Relaxed structures from a DFT study of interstitial Cl in amorphous In-Ga-Zn oxide (In:Ga:Zn = 10:1:1)

They can include metastable forms and reference structures, such as a clean host or a free molecule. Learned potentials proposed many of the starting structures, and made any amorphous part.

A periodic cell (ClGa6In60O105Zn6, charge -1), relaxed in r2SCAN:
178
Lattice="13.3499 0 0 0 13.3499 0 0 0 13.3499" pbc="T T T"
O 3.594 3.597 0.129
O 7.354 3.748 0.148
In 10.384 12.884 0.298
O 11.737 11.22 0.38
O 9.645 5.925 0.451
Zn 0.555 0.547 0.604
In 7.576 1.603 0.64
O 0.339 4.11 0.71
O 6.138 9.797 0.805
In 4.055 1.618 0.886
In 2.171 5.093 1.001
O 0.814 9.123 1.038
O 4.045 12.772 1.038
In 12.156 2.727 1.089
O 1.452 12.275 1.193
In 12.665 7.552 1.312
O 5.687 5.494 1.445
Zn 0.062 10.937 1.479
In 10.309 9.693 1.584
O 8.593 10.674 1.631
O 3.769 7.812 1.7
In 5.707 11.737 1.736
O 7.217 13.218 1.827
O 5.458 2.462 2.243
Ga 9.643 6.326 2.23
O 13.206 1.357 2.341
O 9.057 8.056 2.336
O 10.218 13.241 2.31
In 6.943 4.219 2.401
O 1.027 6.61 2.351
O 10.904 3.469 2.535
In 7.251 9.077 2.538
O 2.83 1.661 2.67
O 8.006 2.378 2.651
O 11.448 6.39 2.729
In 2.016 8.486 2.719
O 11.901 9.083 2.692
O 3.141 4.895 2.882
In 2.848 12.85 2.909
In 4.72 6.454 3.019
O 12.945 11.837 3.212
In 8.66 12.102 3.166
O 8.559 5.306 3.319
Cl 3.408 10.446 3.342
In 11.877 0.209 3.547
O 6.742 10.85 3.486
In 6.463 1.067 3.575
O 4.964 12.889 3.58
In 4.08 3.179 3.712
O 0.556 3.904 3.726
O 6.364 7.564 3.67
In 9.598 2.657 3.935
In 12.019 4.675 3.887
In 1.192 1.981 4.017
O 5.628 4.667 4.146
In 1.653 5.656 4.228
Zn 12.352 7.674 4.174
O 3.206 7.412 4.321
O 0.62 8.952 4.387
In 12.103 10.425 4.404
O 10.027 10.945 4.372
O 7.702 13.127 4.79
O 2.183 0.02 4.867
O 10.401 0.954 4.86
In 7.897 6.719 4.867
O 5.373 2.016 5.124
O 13.008 6.112 5.109
O 13.042 1.11 5.219
In 5.939 11.762 5.211
O 2.77 2.679 5.349
O 10.983 3.655 5.39
O 8.19 3.031 5.474
Ga 3.83 8.462 5.65
O 8.029 8.699 5.562
O 11.694 8.713 5.747
O 9.814 6.309 5.76
In 6.289 3.718 5.949
O 4.944 9.952 5.934
Zn 3.869 0.97 5.985
O 2.141 5.436 6.204
In 9.22 10.359 6.207
O 12.944 11.208 6.237
In 0.753 12.922 6.329
In 9.084 0.402 6.369
O 7.214 5.553 6.533
In 0.435 9.209 6.546
In 9.369 4.337 6.602
O 4.617 12.639 6.551
In 11.858 2.104 6.71
O 2.556 9.306 6.73
Ga 10.64 7.581 6.78
O 7.24 10.993 6.942
O 4.825 7.584 6.97
In 6.542 8.968 6.982
In 0.221 5.644 7.103
In 2.863 3.74 7.152
O 10.076 12.008 7.222
O 9.925 2.096 7.531
O 13.173 3.597 7.493
O 4.913 4.221 7.521
In 3.645 11.027 7.471
O 7.573 0.467 7.716
O 9.861 8.983 7.705
O 12.74 0.392 7.817
O 0.884 7.517 7.8
O 3.722 1.827 7.947
O 11.774 6.665 7.941
O 1.969 12.269 8.026
In 5.78 6.074 8.083
In 11.737 11.559 8.38
O 9.355 4.911 8.527
In 2.81 7.909 8.588
O 13.142 9.871 8.552
In 6.778 12.207 8.697
O 2.074 4.69 8.838
O 7.168 8.112 8.773
O 7.141 3.079 8.86
In 8.577 1.543 9.245
O 4.761 11.885 9.18
In 3.167 0.193 9.271
In 5.139 2.859 9.26
O 2.977 9.871 9.318
In 0.442 3.551 9.528
O 4.279 6.804 9.548
Ga 13.237 0.663 9.615
In 10.778 5.823 9.622
In 12.987 7.976 9.622
In 9.063 9.188 9.589
Ga 8.123 4.422 9.817
O 1.563 1.497 9.877
O 6.683 5.529 9.911
In 1.169 10.907 9.928
O 7.839 10.9 9.993
O 10.133 0.401 10.133
O 10.628 10.659 10.08
O 12.929 12.285 10.104
O 12.349 2.17 10.16
O 12.619 5.249 10.233
O 7.186 0.275 10.363
O 1.567 7.385 10.376
O 10.933 7.829 10.398
O 4.409 1.241 10.621
Zn 9.264 12.159 10.61
In 2.853 5.619 10.699
In 6.428 7.483 10.676
O 9.022 3.058 10.821
O 4.323 3.98 10.903
In 4.21 10.657 10.95
O 9.24 5.653 11.12
O 2.586 12.1 11.057
O 0.126 9.541 11.272
O 1.417 4.051 11.389
O 5.675 9.268 11.431
Ga 5.801 0.29 11.528
In 10.823 1.821 11.513
O 8.28 8.552 11.517
In 2.799 2.513 11.616
In 11.589 10.224 11.879
O 5.636 11.902 12.124
In 7.3 10.486 12.212
In 13.008 4.909 12.263
In 9.796 7.343 12.258
O 5.62 6.681 12.384
In 1.489 8.221 12.412
O 3.133 9.528 12.463
O 9.2 11.533 12.451
O 11.266 3.645 12.67
In 9.217 4.188 12.69
O 2.686 6.368 12.744
O 13.118 6.892 12.783
In 5.353 4.687 12.889
O 2.272 1.098 13.031
O 5.787 1.431 12.955
Zn 2.672 12.404 12.979
O 9.41 1.353 13.105
O 12.112 0.921 13.157
In 4.669 8.338 13.278
O 11.022 8.647 13.268

A periodic cell (ClGa6In60O105Zn6, charge -1), relaxed in HSE06:
178
Lattice="13.3499 0 0 0 13.3499 0 0 0 13.3499" pbc="T T T"
O 3.607 3.592 0.119
O 7.351 3.752 0.141
In 10.365 12.886 0.313
O 9.638 5.931 0.428
O 11.723 11.224 0.359
Zn 0.562 0.567 0.621
In 7.577 1.609 0.652
O 0.339 4.091 0.704
O 6.156 9.828 0.805
In 4.067 1.62 0.886
In 2.166 5.069 0.994
O 0.82 9.116 1.048
In 12.142 2.728 1.097
O 4.061 12.773 1.058
O 1.456 12.289 1.2
In 12.684 7.548 1.337
O 5.683 5.494 1.436
Zn 0.065 10.947 1.477
In 10.319 9.685 1.561
O 3.788 7.834 1.689
O 8.631 10.685 1.7
In 5.72 11.751 1.774
O 7.222 13.229 1.852
O 5.458 2.46 2.245
Ga 9.64 6.338 2.209
O 9.055 8.064 2.271
O 10.224 13.238 2.316
O 13.205 1.371 2.353
In 6.943 4.229 2.391
O 1.042 6.614 2.362
In 7.272 9.101 2.532
O 10.91 3.44 2.564
O 2.833 1.666 2.669
O 7.998 2.396 2.662
O 11.445 6.374 2.718
In 2.033 8.482 2.72
O 11.889 9.073 2.695
O 3.139 4.901 2.871
In 2.864 12.864 2.914
In 4.727 6.469 3.001
O 12.9 11.833 3.203
In 8.681 12.117 3.199
O 8.537 5.344 3.297
Cl 3.376 10.461 3.374
In 11.879 0.221 3.546
O 6.732 10.849 3.499
In 6.465 1.068 3.578
O 6.385 7.572 3.628
O 4.969 12.892 3.594
In 4.081 3.185 3.697
O 0.553 3.903 3.74
In 12.015 4.663 3.887
In 1.195 1.984 4.024
In 9.591 2.643 3.953
O 5.622 4.675 4.123
In 1.654 5.648 4.223
Zn 12.354 7.672 4.181
O 3.228 7.417 4.315
O 0.626 8.943 4.39
In 12.101 10.421 4.408
O 10.041 10.97 4.42
O 10.387 0.94 4.85
O 7.703 13.132 4.8
O 2.158 0.039 4.852
In 7.875 6.733 4.862
O 5.381 2.035 5.107
O 13 6.099 5.096
O 13.033 1.123 5.221
In 5.943 11.761 5.223
O 2.782 2.697 5.341
O 10.969 3.665 5.397
O 8.2 3.068 5.477
O 8.049 8.703 5.561
Ga 3.869 8.436 5.665
O 9.797 6.344 5.754
O 11.709 8.714 5.756
In 6.294 3.736 5.911
Zn 3.89 0.983 5.988
O 4.934 9.963 5.974
O 2.107 5.431 6.204
In 9.228 10.359 6.223
O 12.993 11.194 6.215
In 0.75 12.93 6.325
In 9.113 0.369 6.389
O 7.231 5.543 6.521
In 0.453 9.209 6.534
O 4.606 12.632 6.534
In 9.359 4.396 6.574
In 11.851 2.112 6.716
O 4.995 7.534 6.83
Ga 10.638 7.596 6.782
O 2.586 9.232 6.776
O 7.253 10.996 6.943
In 6.574 8.974 6.979
In 2.872 3.751 7.141
In 0.188 5.639 7.085
O 10.11 11.986 7.242
O 9.938 2.03 7.532
O 13.124 3.617 7.514
O 4.924 4.203 7.496
In 3.647 11.021 7.468
O 7.605 0.439 7.73
O 9.866 8.991 7.718
O 12.765 0.406 7.809
O 0.827 7.514 7.801
O 3.723 1.828 7.95
O 11.745 6.644 7.935
O 1.988 12.272 8.008
In 5.753 6.057 8.059
In 11.742 11.54 8.407
O 9.378 4.849 8.525
In 2.719 7.925 8.632
O 13.147 9.878 8.553
In 6.777 12.207 8.707
O 2.067 4.636 8.838
O 7.184 8.191 8.8
O 7.119 3.062 8.916
O 4.759 11.868 9.162
In 3.169 0.189 9.264
In 8.577 1.54 9.251
In 5.12 2.852 9.255
O 2.954 9.878 9.33
O 4.205 6.779 9.449
In 0.418 3.544 9.532
Ga 13.248 0.661 9.605
In 10.771 5.806 9.616
In 12.958 7.993 9.612
In 9.053 9.218 9.591
Ga 8.115 4.42 9.804
O 1.572 1.479 9.88
O 6.704 5.579 9.855
In 1.171 10.911 9.941
O 7.848 10.923 10.001
O 10.633 10.654 10.123
O 12.939 12.28 10.081
O 10.114 0.418 10.173
O 12.365 2.146 10.194
O 12.579 5.199 10.26
O 7.165 0.28 10.352
O 1.517 7.354 10.378
O 10.949 7.805 10.392
O 4.397 1.243 10.618
In 2.836 5.595 10.676
In 6.48 7.499 10.678
Zn 9.262 12.171 10.653
O 9.027 3.071 10.825
O 4.317 3.982 10.891
In 4.203 10.646 10.942
O 9.226 5.665 11.104
O 2.589 12.085 11.065
O 0.139 9.534 11.269
O 1.408 4.037 11.382
O 5.683 9.269 11.428
Ga 5.793 0.295 11.523
In 10.821 1.829 11.533
O 8.294 8.558 11.513
In 2.795 2.512 11.608
In 11.621 10.206 11.888
O 5.607 11.901 12.082
In 9.802 7.345 12.244
In 7.276 10.511 12.197
In 13.006 4.901 12.272
O 5.594 6.686 12.344
In 1.486 8.188 12.415
O 3.139 9.468 12.425
O 9.127 11.569 12.494
O 11.251 3.647 12.691
In 9.205 4.202 12.672
O 2.657 6.326 12.729
O 13.122 6.873 12.82
In 5.338 4.704 12.891
O 2.291 1.109 13.034
O 5.798 1.404 12.97
Zn 2.683 12.427 12.989
O 9.399 1.345 13.116
O 12.099 0.931 13.181
O 11.022 8.651 13.247
In 4.691 8.354 13.273

A periodic cell (Ga6In60O105Zn6), relaxed in r2SCAN:
177
Lattice="13.3499 0 0 0 13.3499 0 0 0 13.3499" pbc="T T T"
O 10.988 8.464 0.046
O 3.613 3.513 0.117
O 7.342 3.618 0.075
In 10.349 12.82 0.296
O 9.435 5.832 0.411
O 11.61 11.08 0.43
Zn 0.574 0.528 0.571
In 7.574 1.483 0.598
O 0.337 4.117 0.722
O 6.2 9.75 0.71
In 4.004 1.462 0.9
In 2.226 5.029 0.949
In 12.166 2.681 1.02
O 0.772 9.145 1.011
O 3.974 12.607 1.025
O 1.379 12.229 1.123
O 5.731 5.442 1.405
In 12.8 7.475 1.416
Zn 0.019 10.938 1.467
O 4.103 7.907 1.678
In 10.398 9.522 1.749
O 8.677 10.476 1.72
In 5.65 11.637 1.714
O 7.178 13.115 1.806
O 5.436 2.386 2.196
Ga 9.617 6.149 2.178
O 13.194 1.331 2.308
O 1.241 6.729 2.266
O 10.149 13.191 2.296
In 6.923 4.115 2.356
In 2.368 8.718 2.409
O 10.938 3.386 2.502
In 7.247 9.008 2.47
O 7.986 2.289 2.611
O 11.44 6.224 2.606
O 9.094 7.874 2.626
O 2.845 1.514 2.678
O 3.179 4.881 2.839
In 4.762 6.396 2.995
O 11.97 8.902 2.964
In 2.777 12.475 2.977
In 8.604 12.024 3.138
O 12.745 11.773 3.153
O 8.596 5.132 3.344
O 2.779 10.445 3.371
O 6.681 10.762 3.438
In 11.823 0.237 3.506
In 6.403 0.977 3.516
O 4.896 12.768 3.541
O 6.376 7.533 3.647
In 4.053 3.113 3.654
O 0.674 3.877 3.716
In 12.126 4.551 3.808
In 9.554 2.705 3.887
In 1.225 1.889 3.982
O 5.616 4.606 4.092
In 1.68 5.744 4.129
O 3.137 7.493 4.175
Zn 11.596 7.394 4.284
In 11.933 10.476 4.488
O 9.907 10.91 4.461
In 8.011 6.823 4.728
O 10.36 0.996 4.809
O 7.646 13.063 4.76
O 2.128 13.345 4.868
O 12.998 6.179 4.955
O 5.383 1.973 5.072
O 12.999 1.133 5.208
In 5.853 11.727 5.158
O 2.781 2.662 5.332
O 10.969 3.727 5.361
O 8.229 2.958 5.525
Ga 3.665 8.553 5.524
O 10.004 6.545 5.576
O 8.002 8.725 5.609
O 11.866 8.72 5.79
Zn 3.846 0.973 5.946
In 6.319 3.691 5.871
O 4.836 9.958 5.853
O 13.116 11.159 6.042
O 2.099 5.476 6.134
In 8.997 0.49 6.291
In 9.088 10.444 6.316
O 7.34 5.567 6.376
In 0.705 12.95 6.35
In 9.348 4.484 6.476
O 4.552 12.633 6.525
O 2.37 9.397 6.553
In 11.841 2.152 6.699
O 4.588 7.599 6.92
Ga 10.661 7.714 6.865
In 6.401 8.956 6.895
In 0.305 9.338 6.867
O 7.106 10.979 6.928
In 0.168 5.71 6.967
In 2.904 3.799 7.077
O 10.022 12.094 7.253
O 4.974 4.273 7.42
In 3.531 11.033 7.4
O 9.948 2.012 7.54
O 13.115 3.695 7.491
O 7.526 0.439 7.703
O 0.884 7.515 7.833
O 9.826 9.055 7.757
O 12.723 0.448 7.864
O 3.769 1.875 7.903
O 11.76 6.71 7.939
In 5.84 6.129 7.959
O 1.907 12.306 8.054
O 9.416 4.927 8.437
In 2.87 7.839 8.514
O 7.022 7.978 8.604
O 12.991 9.895 8.738
In 6.722 12.178 8.666
O 7.169 3.036 8.807
O 2.182 4.684 8.818
In 11.335 12.093 8.854
O 4.711 11.86 9.125
In 3.232 0.208 9.198
In 8.594 1.505 9.177
In 5.158 2.915 9.203
O 2.91 9.834 9.203
In 0.489 3.656 9.49
O 4.344 6.771 9.526
Ga 0.034 0.752 9.618
In 10.797 5.826 9.612
Ga 8.172 4.382 9.71
In 13.055 7.909 9.714
In 9.156 9.258 9.681
O 1.674 1.571 9.841
O 6.721 5.464 9.786
In 1.086 10.944 9.913
O 7.795 10.859 9.953
O 10.176 0.26 10.062
O 12.427 2.229 10.164
O 12.678 5.378 10.227
O 12.947 12.434 10.221
O 7.27 0.208 10.399
O 1.657 7.357 10.388
O 10.554 10.738 10.365
O 10.943 7.849 10.468
O 4.476 1.233 10.555
In 6.414 7.403 10.562
O 9.118 2.995 10.7
In 2.936 5.612 10.696
Zn 8.943 12.305 10.815
O 4.366 3.956 10.9
In 4.144 10.591 10.868
O 2.55 12.047 11.017
O 9.265 5.582 11.068
O 5.629 9.183 11.316
O 0.172 9.501 11.323
O 1.454 4.079 11.385
Ga 5.786 0.232 11.491
In 10.887 1.76 11.46
O 8.258 8.505 11.47
In 2.837 2.495 11.598
In 11.63 9.998 11.98
O 5.553 11.833 11.998
In 7.194 10.418 12.184
In 13.03 4.909 12.257
O 5.748 6.575 12.318
In 9.718 7.265 12.269
In 1.532 8.185 12.412
O 3.164 9.487 12.486
O 11.283 3.63 12.625
In 9.199 4.065 12.614
O 8.857 11.695 12.607
O 2.826 6.377 12.768
O 13.194 6.873 12.828
In 5.39 4.596 12.864
Zn 2.636 12.298 12.945
O 2.274 1.04 12.97
O 5.755 1.291 12.971
O 9.421 1.333 13.027
O 12.096 0.857 13.122
In 4.738 8.22 13.129
